Relaxed structures: Pnnm CuSe2(010) on Fd-3m LaNi2(110)

2 cells of CuSe2(010) on 1 of LaNi2(110), with [100] along [1-10]; the film is strained by +2.8% and −2.6% in the plane and +0.1% along its normal. The learned potential PET-MAD placed the film on the substrate, for up to three pairs of terminations. DFT then relaxed up to 6 Å on each side of the interface, with the rest of the substrate held and the rest of the film rigid, and the same atoms of each slab alone.

The interface (8 Cu, 10 La, 20 Ni and 16 Se atoms), relaxed in r2SCAN+rVV10:
54
Lattice="5.1454 0 0 0 7.2767 0 0 0 38.4" pbc="T T F"
La 2.574 2.178 6.697
Ni 0.003 2.764 6.652
Ni 2.58 6.356 6.657
La 0.003 6.934 6.704
Ni 1.288 4.556 7.699
Ni 3.858 4.553 7.697
Ni 0 2.61 8.919
Ni 2.571 6.485 8.925
La 2.577 3.519 10.001
La 0.003 5.572 10.003
Ni 1.283 0.911 10.079
Ni 3.858 0.909 10.081
Ni 0 2.729 11.371
Ni 2.573 6.367 11.371
La 0 0 12.657
La 2.573 1.819 12.657
Ni 1.286 4.548 12.657
Ni 3.859 4.548 12.657
Ni 0.005 2.696 13.891
Ni 2.576 6.319 13.887
Ni 1.249 0.811 15.217
Ni 3.912 0.817 15.214
La 0.008 5.398 15.166
La 2.578 3.169 15.661
Ni 2.595 6.369 16.304
Ni 0.004 2.724 16.395
Ni 1.302 4.82 17.547
Ni 3.912 4.81 17.564
La 5.134 0.297 18.055
Se 0.037 5.022 19.626
La 2.58 3.567 19.795
Se 3.431 0.701 20.718
Se 0.956 1.28 20.759
Cu 4.232 5.993 21.91
Cu 4.296 2.418 22.222
Se 2.767 4.251 22.494
Se 0.346 6.253 23.962
Se 0.412 2.504 24.211
Cu 1.992 4.409 24.876
Cu 1.92 0.701 24.986
Se 3.608 6.258 25.422
Se 3.613 2.482 25.544
Se 1.02 0.732 27.249
Se 1.02 4.371 27.249
Cu 4.556 2.556 27.987
Cu 4.556 6.194 27.987
Se 2.923 0.735 28.614
Se 2.923 4.374 28.614
Se 0.273 2.553 30.531
Se 0.273 6.191 30.531
Cu 2.006 0.735 30.883
Cu 2.006 4.373 30.883
Se 3.43 2.554 31.808
Se 3.43 6.193 31.808

The slab of Fd-3m LaNi2(110) alone (10 La and 20 Ni atoms), relaxed in r2SCAN+rVV10:
30
Lattice="5.1454 0 0 0 7.2767 0 0 0 25.6" pbc="T T F"
Ni 0.003 2.764 7.113
Ni 2.58 6.356 7.117
La 2.574 2.178 7.157
La 0.003 6.934 7.164
Ni 1.288 4.556 8.159
Ni 3.858 4.553 8.158
Ni 0 2.61 9.38
Ni 2.571 6.485 9.386
Ni 1.283 0.911 10.54
Ni 3.858 0.909 10.542
La 2.577 3.519 10.461
La 0.003 5.572 10.464
Ni 0 2.729 11.832
Ni 2.573 6.367 11.832
La 0 0 13.118
La 2.573 1.819 13.118
Ni 1.286 4.548 13.118
Ni 3.859 4.548 13.118
Ni 0.012 2.683 14.415
Ni 2.585 6.414 14.416
La 2.604 3.542 15.625
La 0.031 5.547 15.62
Ni 1.285 0.916 15.876
Ni 3.86 0.905 15.875
Ni 5.131 2.613 17.06
Ni 2.558 6.489 17.056
Ni 3.865 4.523 17.92
Ni 1.292 4.583 17.921
La 2.353 2.222 18.577
La 4.925 6.912 18.554

The strained slab of Pnnm CuSe2(010) alone (8 Cu and 16 Se atoms), relaxed in r2SCAN+rVV10:
24
Lattice="5.1454 0 0 0 7.2767 0 0 0 24" pbc="T T F"
Se 0.854 0.78 6.579
Se 0.854 4.418 6.579
Cu 4.572 2.599 7.493
Cu 4.572 6.238 7.493
Se 2.877 0.78 7.821
Se 2.877 4.419 7.821
Se 0.374 2.599 9.781
Se 0.374 6.237 9.781
Cu 1.997 0.779 10.428
Cu 1.997 4.418 10.431
Se 3.597 2.599 11.12
Se 3.597 6.237 11.121
Se 1.027 0.777 12.854
Se 1.027 4.415 12.854
Cu 4.563 2.6 13.592
Cu 4.563 6.238 13.592
Se 2.931 0.78 14.219
Se 2.931 4.418 14.219
Se 0.281 2.597 16.136
Se 0.281 6.236 16.136
Cu 2.014 0.779 16.488
Cu 2.014 4.418 16.488
Se 3.437 2.599 17.413
Se 3.437 6.237 17.413
